Relaxed structures: C2/m Al2O3(100) on P21/c La2Si2O7(001)

3 cells of Al2O3(100) on 1 of La2Si2O7(001), with [001] along [100]; the film is strained by +0.4% and −3.3% in the plane and +1.8% along its normal. The learned potential PET-MAD placed the film on the substrate, for up to three pairs of terminations. DFT then relaxed up to 6 Å on each side of the interface, with the rest of the substrate held and the rest of the film rigid, and the same atoms of each slab alone.

The strained slab of C2/m Al2O3(100) alone (48 Al and 72 O atoms), relaxed in r2SCAN+rVV10:
120
Lattice="5.4243 0 0 0 8.7458 0 0 0 34.56" pbc="T T F"
O 0.252 1.405 6.608
O 2.647 1.405 6.584
O 0.252 4.321 6.608
O 2.647 4.321 6.584
O 0.253 7.236 6.608
O 2.647 7.236 6.584
Al 1.453 2.863 6.829
Al 1.453 5.778 6.829
Al 1.453 8.694 6.829
Al 4.156 1.405 7.493
Al 4.156 4.32 7.493
Al 4.156 7.236 7.493
O 4.136 2.863 8.504
O 4.135 5.778 8.504
O 4.135 8.693 8.504
O 1.475 2.863 8.652
O 1.475 5.778 8.652
O 1.475 8.693 8.652
Al 1.444 1.405 9.613
Al 1.444 4.321 9.613
Al 1.444 7.236 9.613
Al 4.231 2.863 10.407
Al 4.231 5.778 10.407
Al 4.231 8.694 10.407
O 5.367 1.406 10.457
O 5.367 4.321 10.457
O 5.367 7.236 10.457
O 2.907 1.404 10.594
O 2.907 4.32 10.594
O 2.907 7.235 10.593
O 4.056 2.866 12.356
O 4.056 5.781 12.356
O 4.056 8.697 12.356
Al 2.723 1.401 12.525
O 1.579 2.857 12.512
Al 2.723 4.316 12.525
O 1.579 5.773 12.512
Al 2.723 7.231 12.525
O 1.579 8.688 12.512
Al 0.08 2.853 13.38
Al 0.08 5.769 13.38
Al 0.08 8.684 13.38
O 0.04 1.396 14.358
O 2.861 1.409 14.398
O 0.04 4.312 14.358
O 2.861 4.324 14.398
O 0.04 7.227 14.358
O 2.861 7.24 14.398
Al 2.823 2.867 15.377
Al 2.823 5.782 15.377
Al 2.823 8.698 15.377
Al 0.18 1.404 16.231
O 1.323 2.862 16.242
Al 0.18 4.319 16.231
O 1.323 5.777 16.242
Al 0.18 7.234 16.231
O 1.323 8.692 16.242
O 4.271 2.857 16.4
O 4.271 5.772 16.4
O 4.271 8.688 16.4
O 0.009 1.408 18.16
O 0.009 4.324 18.16
O 0.009 7.239 18.16
O 2.957 1.4 18.316
Al 4.101 2.858 18.329
O 2.957 4.315 18.316
Al 4.101 5.773 18.329
O 2.957 7.23 18.316
Al 4.101 8.689 18.329
Al 1.458 1.396 19.183
Al 1.458 4.311 19.183
Al 1.458 7.226 19.183
O 1.418 2.854 20.162
O 4.239 2.867 20.202
O 1.418 5.769 20.162
O 4.239 5.782 20.202
O 1.418 8.684 20.162
O 4.239 8.697 20.202
Al 4.201 1.41 21.18
Al 4.201 4.325 21.18
Al 4.201 7.24 21.18
O 2.701 1.404 22.045
Al 1.558 2.861 22.035
O 2.701 4.319 22.045
Al 1.558 5.777 22.035
O 2.701 7.235 22.045
Al 1.558 8.692 22.035
O 0.225 1.399 22.203
O 0.225 4.315 22.203
O 0.225 7.23 22.203
O 1.376 2.86 23.957
O 1.376 5.776 23.957
O 1.376 8.691 23.957
O 4.341 2.858 24.087
O 4.341 5.774 24.087
O 4.341 8.689 24.087
Al 0.052 1.401 24.151
Al 0.052 4.316 24.151
Al 0.052 7.231 24.151
Al 2.84 2.858 24.936
Al 2.84 5.774 24.936
Al 2.84 8.689 24.936
O 2.807 1.401 25.898
O 2.807 4.316 25.898
O 2.807 7.231 25.898
O 0.147 1.399 26.048
O 0.147 4.315 26.048
O 0.147 7.23 26.048
Al 0.129 2.857 27.063
Al 0.129 5.773 27.063
Al 0.129 8.688 27.063
Al 2.831 1.401 27.724
Al 2.831 4.316 27.724
Al 2.831 7.232 27.724
O 4.03 2.858 27.949
O 4.03 5.773 27.949
O 4.03 8.688 27.949
O 1.641 2.858 27.972
O 1.641 5.773 27.972
O 1.641 8.689 27.972

The interface (48 Al, 12 La, 114 O and 12 Si atoms), relaxed in r2SCAN+rVV10:
186
Lattice="5.4243 0 0 0 8.7458 0 0 0 57.6" pbc="T T F"
O 5.419 4.089 7.024
O 2.74 3.845 7.193
La 1.495 5.597 7.273
Si 4.106 4.247 7.922
O 3.914 5.895 8.159
O 1.218 6.728 9.321
O 4.29 3.49 9.355
O 0.071 1.001 9.61
La 4.183 7.782 9.556
O 3.008 1.152 9.944
Si 4.346 2.062 10.128
Si 1.401 6.577 10.927
O 1.389 5.036 11.399
O 2.753 7.328 11.417
O 0.139 7.409 11.562
La 1.412 0.993 11.67
O 4.686 2.287 11.704
O 1.965 2.873 12.841
Si 1.575 4.435 12.905
La 4.201 7.076 13.592
O 2.808 5.109 13.719
O 0.219 4.668 13.785
O 2.728 0.295 13.882
O 0.138 0.736 13.948
La 4.169 2.703 14.075
Si 1.371 0.062 14.762
O 0.981 7.246 14.826
La 1.494 5.317 15.946
O 3.78 6.428 15.891
O 2.77 3.097 16.081
O 1.542 0.685 16.256
O 0.181 3.019 16.338
Si 1.545 2.225 16.762
Si 4.066 6.52 17.473
O 0.006 5.727 17.897
O 4.07 8.061 17.98
O 2.841 5.648 18.154
O 1.832 2.318 18.345
La 4.117 3.428 18.289
O 4.63 1.5 19.409
Si 4.24 8.684 19.473
La 1.442 6.043 20.16
O 0.049 8.01 20.287
O 2.884 8.451 20.353
O 2.803 3.637 20.516
O 5.393 4.078 20.45
La 1.41 1.67 20.644
Si 4.037 4.319 21.329
O 3.62 5.869 21.378
O 0.898 6.495 22.483
La 4.185 7.775 22.529
O 0.064 1.352 22.704
O 2.864 1.405 22.83
O 4.211 3.712 22.844
Si 4.214 2.17 23.326
Si 1.234 6.699 24.052
O 2.591 7.566 24.277
O 0.113 7.766 24.595
La 1.463 0.946 24.701
O 1.203 5.245 24.785
O 4.351 1.985 24.937
O 1.548 2.959 26.102
Si 1.806 4.604 26.146
O 3.351 4.954 26.34
La 4.546 3.286 26.902
O 0.872 5.045 27.392
O 2.416 0.744 29.24
O 5.42 0.778 29.184
O 2.453 3.581 29.22
Al 1.167 5.179 29.18
O 5.362 3.539 29.275
O 2.394 6.625 29.256
O 5.387 6.657 29.288
Al 1.239 2.178 29.525
Al 1.187 8.027 29.479
Al 3.93 0.732 30.156
Al 3.888 6.589 30.161
Al 3.884 3.641 30.258
O 3.923 2.161 31.202
O 1.169 5.097 31.183
O 3.922 5.128 31.171
O 3.92 8.046 31.178
O 1.18 2.188 31.321
O 1.167 8.063 31.298
Al 1.189 3.69 32.225
Al 1.183 6.546 32.182
Al 1.199 0.74 32.303
Al 3.827 2.194 33.084
O 2.69 3.664 33.09
Al 3.827 5.125 33.066
O 2.672 6.568 33.082
Al 3.824 8.024 33.065
O 2.693 0.739 33.15
O 5.16 3.664 33.236
O 5.162 6.564 33.226
O 5.154 0.741 33.262
O 4.012 2.203 35.008
O 4.012 5.118 35.008
O 4.012 8.033 35.008
Al 5.345 0.737 35.176
O 1.064 2.194 35.163
Al 5.345 3.652 35.176
O 1.064 5.109 35.163
Al 5.345 6.568 35.176
O 1.064 8.024 35.163
Al 2.563 2.19 36.031
Al 2.563 5.105 36.031
Al 2.563 8.021 36.031
O 2.604 0.733 37.009
O 5.206 0.746 37.05
O 2.604 3.648 37.009
O 5.206 3.661 37.05
O 2.604 6.563 37.009
O 5.206 6.576 37.05
Al 5.245 2.204 38.028
Al 5.245 5.119 38.028
Al 5.245 8.034 38.028
Al 2.463 0.74 38.883
O 1.321 2.198 38.893
Al 2.463 3.655 38.883
O 1.321 5.114 38.893
Al 2.463 6.571 38.883
O 1.321 8.029 38.893
O 3.796 2.194 39.051
O 3.796 5.109 39.051
O 3.796 8.024 39.051
O 2.634 0.745 40.811
O 2.634 3.66 40.811
O 2.634 6.576 40.811
O 5.111 0.736 40.967
Al 3.967 2.195 40.98
O 5.111 3.652 40.967
Al 3.967 5.11 40.98
O 5.111 6.567 40.967
Al 3.967 8.025 40.98
Al 1.185 0.732 41.835
Al 1.185 3.648 41.835
Al 1.185 6.563 41.835
O 1.226 2.191 42.813
O 1.226 5.106 42.813
O 1.226 8.021 42.813
O 3.828 2.203 42.853
O 3.828 5.119 42.853
O 3.828 8.034 42.853
Al 3.866 0.746 43.832
Al 3.866 3.661 43.832
Al 3.866 6.577 43.832
O 5.367 0.741 44.696
Al 1.085 2.198 44.686
O 5.367 3.656 44.696
Al 1.085 5.113 44.686
O 5.367 6.571 44.696
Al 1.085 8.028 44.686
O 2.418 0.736 44.855
O 2.418 3.651 44.855
O 2.418 6.567 44.855
O 1.267 2.197 46.608
O 1.267 5.112 46.608
O 1.267 8.027 46.608
O 3.727 2.195 46.738
O 3.727 5.11 46.738
O 3.727 8.025 46.738
Al 2.591 0.738 46.802
Al 2.591 3.653 46.802
Al 2.591 6.568 46.802
Al 5.228 2.195 47.587
Al 5.228 5.11 47.587
Al 5.228 8.026 47.587
O 5.261 0.737 48.549
O 5.261 3.653 48.549
O 5.261 6.568 48.549
O 2.497 0.736 48.7
O 2.497 3.651 48.7
O 2.497 6.567 48.7
Al 2.514 2.194 49.715
Al 2.514 5.109 49.715
Al 2.514 8.024 49.715
Al 5.237 0.738 50.375
Al 5.237 3.653 50.375
Al 5.237 6.568 50.375
O 1.002 2.195 50.624
O 4.038 2.194 50.601
O 1.002 5.11 50.624
O 4.038 5.109 50.601
O 1.002 8.025 50.624
O 4.038 8.025 50.601
